Relaxed crystal structures

K2Ti4O9 (C2/m), relaxed in r2SCAN+rVV10:
{"group": "C2/m", "cell": {"a": 18.138, "b": 3.766, "c": 11.994, "beta": 106.67}, "sites": [["K", "4i", 0.0244, 0, 0.327], ["K", "4i", 0.0831, 0, 0.0823], ["Ti", "4i", 0.2534, 0, 0.8341], ["Ti", "4i", 0.2973, 0, 0.6044], ["Ti", "4i", 0.3406, 0, 0.3769], ["Ti", "4i", 0.3802, 0, 0.1391], ["O", "4i", 0.1484, 0, 0.856], ["O", "4i", 0.1905, 0, 0.6407], ["O", "4i", 0.2298, 0, 0.4214], ["O", "4i", 0.2684, 0, 0.2008], ["O", "4i", 0.3175, 0, 0.974], ["O", "4i", 0.3392, 0, 0.7584], ["O", "4i", 0.3796, 0, 0.5398], ["O", "4i", 0.419, 0, 0.3179], ["O", "4i", 0.4701, 0, 0.1193]]}

K2TiO3 (Cmcm), relaxed in r2SCAN+rVV10:
{"group": "Cmcm", "cell": {"a": 9.954, "b": 6.922, "c": 5.423}, "sites": [["K", "8g", 0.162, 0.6487, 0.25], ["Ti", "4c", 0, 0.0857, 0.25], ["O", "8e", 0.1272, 0, 0], ["O", "4c", 0, 0.3395, 0.25]]}

Rb2TiO3 (Cmce), relaxed in r2SCAN+rVV10:
{"group": "Cmce", "cell": {"a": 5.968, "b": 11.819, "c": 13.228}, "sites": [["Rb", "8f", 0, 0.9427, 0.1377], ["Rb", "8f", 0, 0.6296, 0.0735], ["Ti", "8f", 0, 0.7526, 0.3306], ["O", "8e", 0.25, 0.7181, 0.25], ["O", "8f", 0, 0.8983, 0.3607], ["O", "8f", 0, 0.6679, 0.4405]]}

Cs2TiO3 (Cmce), relaxed in r2SCAN+rVV10:
{"group": "Cmce", "cell": {"a": 6.113, "b": 12.474, "c": 13.847}, "sites": [["Cs", "8f", 0, 0.9442, 0.1368], ["Cs", "8f", 0, 0.6313, 0.0713], ["Ti", "8f", 0, 0.7549, 0.3252], ["O", "8e", 0.25, 0.7244, 0.25], ["O", "8f", 0, 0.8922, 0.3564], ["O", "8f", 0, 0.6751, 0.4304]]}

Na2TiO3 (C2/c), relaxed in r2SCAN+rVV10:
{"group": "C2/c", "cell": {"a": 9.855, "b": 6.417, "c": 5.518, "beta": 115.76}, "sites": [["Na", "8f", 0.1649, 0.5831, 0.563], ["Ti", "4e", 0, 0.0842, 0.25], ["O", "8f", 0.1371, 0.052, 0.0659], ["O", "4e", 0, 0.3598, 0.25]]}

Li4TiO4 (Cmcm), relaxed in r2SCAN+rVV10:
{"group": "Cmcm", "cell": {"a": 7.859, "b": 7.33, "c": 6.103}, "sites": [["Li", "8e", 0.1589, 0, 0], ["Li", "8g", 0.354, 0.2322, 0.25], ["Ti", "4c", 0, 0.3416, 0.25], ["O", "8f", 0, 0.2032, 0.0011], ["O", "8g", 0.1988, 0.4699, 0.25]]}

Na2TiO3 (C2/c), relaxed in r2SCAN+rVV10:
{"group": "C2/c", "cell": {"a": 9.416, "b": 6.138, "c": 5.559, "beta": 101.9}, "sites": [["Na", "8f", 0.1657, 0.582, 0.1252], ["Ti", "4e", 0, 0.0816, 0.25], ["O", "8f", 0.1363, 0.9648, 0.0716], ["O", "4e", 0, 0.368, 0.25]]}

K2TiO3 (Cmc21), relaxed in r2SCAN+rVV10:
{"group": "Cmc2_1", "cell": {"a": 11.697, "b": 6.919, "c": 5.551}, "sites": [["K", "8b", 0.1614, 0.3363, 0], ["Ti", "4a", 0, 0.1505, 0.5337], ["O", "8b", 0.1253, 0.2877, 0.4808], ["O", "4a", 0, 0.0837, 0.8612]]}

Na2TiO3 (P21/c), relaxed in r2SCAN+rVV10:
{"group": "P2_1/c", "cell": {"a": 9.128, "b": 6.293, "c": 5.523, "beta": 97.56}, "sites": [["Na", "4e", 0.918, 0.3279, 0.6176], ["Na", "4e", 0.588, 0.3442, 0.1869], ["Ti", "4e", 0.7515, 0.8334, 0.3775], ["O", "4e", 0.7518, 0.1132, 0.3935], ["O", "4e", 0.8871, 0.8023, 0.1199], ["O", "4e", 0.6133, 0.7164, 0.1241]]}

Na2TiO3 (P21/c), relaxed in r2SCAN:
{"group": "P2_1/c", "cell": {"a": 9.16, "b": 6.331, "c": 5.535, "beta": 97.54}, "sites": [["Na", "4e", 0.9178, 0.3283, 0.6171], ["Na", "4e", 0.5879, 0.3427, 0.1846], ["Ti", "4e", 0.7517, 0.833, 0.3784], ["O", "4e", 0.7518, 0.1115, 0.3928], ["O", "4e", 0.8868, 0.8019, 0.1204], ["O", "4e", 0.6143, 0.715, 0.1264]]}

Na2TiO3 (C2/c), relaxed in r2SCAN+rVV10:
{"group": "C2/c", "cell": {"a": 5.29, "b": 9.167, "c": 10.82, "beta": 99.65}, "sites": [["Na", "8f", 0.2362, 0.0787, -0.0003], ["Na", "4d", 0.25, 0.25, 0.5], ["Na", "4e", 0, 0.0851, 0.25], ["Ti", "4e", 0, 0.418, 0.25], ["Ti", "4e", 0, 0.7501, 0.25], ["O", "8f", 0.1536, 0.2737, 0.1483], ["O", "8f", 0.0891, 0.5857, 0.1478], ["O", "8f", 0.1529, 0.898, 0.1469]]}

Na2TiO3 (Fddd), relaxed in r2SCAN+rVV10:
{"group": "Fddd", "origin": 2, "cell": {"a": 6.362, "b": 8.793, "c": 18.212}, "sites": [["Na", "16g", 0.125, 0.125, 0.048], ["Na", "16g", 0.125, 0.125, 0.8806], ["Ti", "16g", 0.125, 0.125, 0.7098], ["O", "16e", 0.824, 0.125, 0.125], ["O", "32h", 0.6435, 0.3523, 0.0314]]}
